Relaxed structures from a DFT study of a Si dangling bond (backed by three N) near the interface of Si3N4 on the polar faces of Al0.25Ga0.75N

They can include metastable forms and reference structures, such as a clean host or a free molecule. Learned potentials proposed many of the starting structures, and made any amorphous part.

A reaction's end (Al20Ga55H21N146Si50), relaxed in HSE06:
292
Lattice="11.4786 0 0 -0.4415 11.4701 0 -0.3003 -0.2072 23.7841" pbc="T T T"
H 7.267 10.338 0.02
N 10.21 1.2 0.471
N 0.074 6.619 0.519
N 9.172 4.414 0.636
N 6.985 2.02 0.765
N 3.803 2.68 0.838
N 5.91 5.096 0.76
N 3.218 5.762 0.821
N 2.145 8.889 0.835
N 10.563 9.669 0.817
N 4.309 11.089 0.773
N 0.777 3.534 0.851
N 8.293 7.382 0.882
N 1.639 0.396 0.974
N 5.241 8.065 0.991
N 7.47 10.443 1.003
Ga 8.745 2.512 1.228
Ga 5.667 3.247 1.338
Ga 7.733 5.571 1.298
Ga 1.837 7.026 1.31
Ga 10.136 7.841 1.311
Al 9.257 10.97 1.308
Ga 6.539 0.309 1.412
Al 0.416 1.673 1.354
Ga 10.945 4.869 1.385
Al 0.838 10.168 1.421
Ga 3.363 0.875 1.46
Ga 2.597 4.077 1.47
Ga 6.999 8.651 1.549
Ga 3.908 9.358 1.513
Al 4.78 6.326 1.622
N 8.79 2.516 3.234
N 9.231 10.937 3.227
N 0.363 1.756 3.269
N 5.654 3.321 3.336
N 10.96 4.845 3.296
N 7.8 5.547 3.285
N 1.765 7.087 3.317
N 10.105 7.832 3.273
N 0.861 10.059 3.327
N 6.528 0.215 3.361
N 3.489 0.955 3.397
N 2.58 4.077 3.403
N 3.898 9.335 3.436
N 4.792 6.345 3.471
N 6.951 8.619 3.457
Ga 1.683 0.436 3.916
Ga 10.097 1.246 3.93
Ga 6.992 2.024 3.914
Ga 9.18 4.302 3.911
Ga 8.325 7.322 3.945
Ga 10.542 9.639 3.921
Ga 3.91 2.757 3.985
Ga 0.798 3.521 3.956
Al 6.093 5.046 3.966
Al 3.027 5.825 3.993
Ga -0.024 6.605 3.964
Al 5.219 8.107 4.045
Al 2.144 8.842 3.988
Ga 7.456 10.444 3.964
Ga 4.35 11.155 4.044
N 1.692 0.456 5.889
N 10.096 1.229 5.883
N 6.987 1.961 5.891
N 3.892 2.753 5.927
N 0.776 3.543 5.91
N 9.248 4.305 5.872
N 6.11 5.041 5.854
N 2.99 5.841 5.885
N -0.024 6.56 5.919
N 8.335 7.354 5.891
N 5.196 8.137 5.913
N 2.164 8.842 5.891
N 10.533 9.648 5.872
N 7.423 10.459 5.916
N 4.37 11.132 5.99
Al 6.551 0.217 6.531
Ga 0.383 1.736 6.549
Ga 8.761 2.504 6.498
Ga 5.669 3.258 6.531
Ga 2.564 4.042 6.535
Al 10.98 4.802 6.504
Ga 7.875 5.557 6.49
Ga 4.782 6.321 6.519
Al 1.715 7.096 6.507
Ga 10.111 7.869 6.517
Ga 6.987 8.646 6.502
Al 3.892 9.368 6.529
Ga 0.829 10.141 6.541
Ga 9.212 10.918 6.536
Ga 3.451 0.965 6.562
N 6.539 0.217 8.434
N 8.758 2.503 8.442
N 10.991 4.791 8.404
N 7.828 5.553 8.426
N 1.724 7.096 8.389
N 6.95 8.627 8.445
N 3.921 9.33 8.416
N 3.424 1.001 8.523
N 0.417 1.701 8.519
N 5.631 3.284 8.488
N 2.611 4.005 8.488
N 4.829 6.314 8.476
N 10.105 7.908 8.461
N 0.846 10.188 8.513
N 9.213 10.914 8.488
Ga 9.2 4.31 9.021
Ga -0.042 6.601 9.024
Ga 8.315 7.358 9.013
Al 5.225 8.091 9.027
Ga 10.087 1.236 9.101
Ga 6.983 2 9.089
Al 3.899 2.756 9.105
Ga 0.84 3.515 9.128
Al 6.109 5.032 9.051
Ga 3.023 5.815 9.092
Ga 2.153 8.859 9.113
Ga 7.429 10.409 9.084
Ga 4.313 11.135 9.066
Al 1.716 0.452 9.161
Ga 10.559 9.691 9.184
N 9.198 4.313 10.944
N 6.13 4.999 10.944
N -0.018 6.641 10.945
N 8.344 7.38 10.92
N 5.214 8.085 10.915
N 10.069 1.295 11.044
N 3.906 2.764 11.003
N 2.967 5.842 11.037
N 7.431 10.412 11.046
N 4.268 11.047 11.005
N 1.686 0.449 11.082
N 7.04 1.981 11.059
N 0.821 3.496 11.123
N 2.179 8.806 11.077
N 10.558 9.753 11.204
Ga 10.97 4.864 11.523
Ga 6.467 0.169 11.597
Al 0.354 1.706 11.64
Al 8.789 2.579 11.571
Ga 5.671 3.228 11.631
Ga 7.864 5.619 11.579
Ga 4.786 6.272 11.559
Ga 10.098 7.899 11.602
Ga 6.985 8.595 11.564
Al 3.929 9.264 11.602
Ga 3.473 0.964 11.705
Al 1.67 7.071 11.674
Ga 2.608 4.057 11.782
Ga 9.132 11.027 11.751
Ga 0.944 10.116 11.864
H 0.237 1.504 13.218
H 3.684 1.113 13.284
N 6.102 0.034 13.431
N 8.948 2.947 13.376
N 10.8 5.199 13.447
N 8.081 5.768 13.493
N 5.016 6.106 13.455
N 1.391 7.155 13.545
N 9.989 7.812 13.493
N 6.979 8.278 13.451
N 4.058 8.687 13.554
N 5.579 3.142 13.736
N 2.957 4.283 13.657
N 9.025 0.005 13.803
N 1.577 9.829 13.811
H 6.549 3.399 13.945
H -0.013 4.535 13.871
Si 9.157 4.566 13.924
H 4.261 9.62 13.947
Si 8.394 7.411 14.008
Si 5.489 7.616 14.044
Si -0.215 6.839 14.111
Si 4.555 4.657 14.219
H 0.466 2.651 14.298
Si 2.385 8.343 14.316
H 9.324 10.985 14.354
Si 5.628 1.363 14.468
Si 6.962 11.199 14.494
Si 8.852 1.728 14.561
N 0.566 3.393 14.999
Si 2.184 3.912 15.125
Si 0.907 10.605 15.106
N 7.278 1.396 15.155
N 1.538 0.807 15.373
N 10.682 10.655 15.521
N 9.213 4.315 15.589
N 3.379 2.751 15.706
N 8.462 7.858 15.714
N 4.672 0.49 15.775
N 10.114 1.84 15.754
N 5.69 7.665 15.754
N 6.596 10.194 15.8
N 4.701 4.848 15.95
N -0.386 6.787 15.861
Si 10.629 3.46 16.013
N 2.81 8.044 16.008
Si -0.086 0.81 16.127
Si 3.034 1.189 16.138
H 9.049 5.102 16.2
N 1.95 5.258 16.252
Si 7.035 8.599 16.295
Si 9.808 7.583 16.742
N 1.286 10.022 16.743
Si 4.54 3.358 16.844
Si 4.376 7.933 16.755
Si 5.273 10.882 16.791
H 6.433 2.077 16.97
Si 0.493 5.75 16.999
Si 3.439 5.404 17.066
Si -0.365 10.2 17.141
Si 2.513 9.166 17.442
N 4.239 9.585 17.37
N 11.073 4.211 17.458
N 5.694 2.388 17.602
H 6.8 6.097 17.683
N -0.144 0.315 17.85
N 2.589 1.355 17.78
N 10.302 8.915 17.779
N 9.407 6.432 17.935
N 4.058 6.708 17.965
N 7.076 8.781 18.009
N 6.805 0.142 18.06
N 3.494 4.01 18.06
H 2.015 0.625 18.172
N 0.604 6.741 18.434
H 8.742 2.135 18.492
Si 7.927 6.001 18.626
Si 7.345 10.379 18.736
Si 2.707 2.718 18.797
Si 10.042 3.892 18.878
Si 5.819 1.31 19.05
N 9.64 2.207 18.959
N 8.328 4.417 19.116
Si 10.573 6.503 19.222
N 2.114 8.844 19.181
Si 10.351 0.681 19.256
N 8.969 10.671 19.337
Si 10.106 9.296 19.475
Si 6.51 8.126 19.571
Si 4.286 6.28 19.702
N 4.964 -0.108 19.83
Si 1.611 7.262 19.772
N 3.916 2.248 19.907
N 1.361 3.018 19.857
N 10.932 4.957 19.924
N 5.424 4.904 20.055
N 2.56 5.854 20.112
N 7.51 6.854 20.094
N 4.903 7.933 20.121
Si 7.106 4.025 20.243
N 9.908 7.771 20.16
N 6.646 9.751 20.18
N 6.364 2.481 20.291
N 2.138 0.312 20.358
N -0.026 9.883 20.43
Si 1.721 10.052 20.426
Si 1.142 4.65 20.46
Si 3.77 0.716 20.652
Si 4.861 3.4 20.689
Si 4.785 9.722 20.664
Si 1.109 1.576 20.897
H -0.386 10.696 20.941
N 10.975 0.921 20.968
Si 8.707 7.369 21.309
H 0.153 8.209 21.337
N 0.713 7.358 21.387
N 3.132 9.87 21.539
Si 7.27 10.082 21.772
N 7.588 4.153 21.907
N 8.393 0.265 22.03
N 0.809 4.813 22.182
N 9.591 6.032 22.197
N 8.214 8.733 22.172
N 4.065 0.937 22.329
N 4.177 3.689 22.253
N 5.537 10.145 22.266
H 7.59 0.806 22.363
Si 9.838 1.239 22.372
N 1.6 2.205 22.424
N 10.2 3.009 22.397
H 7.044 3.472 22.433
Si -0.132 6.232 22.477
Si 9.085 4.389 22.648
Si 4.051 10.818 22.805
Si 3.312 2.341 22.911
Si 0.392 3.332 22.908
Si 4.508 5.289 22.976
H 1.932 8.707 23.6
H 10.215 9.449 23.579
H 7.939 7.399 23.665
H 4.937 7.787 23.753
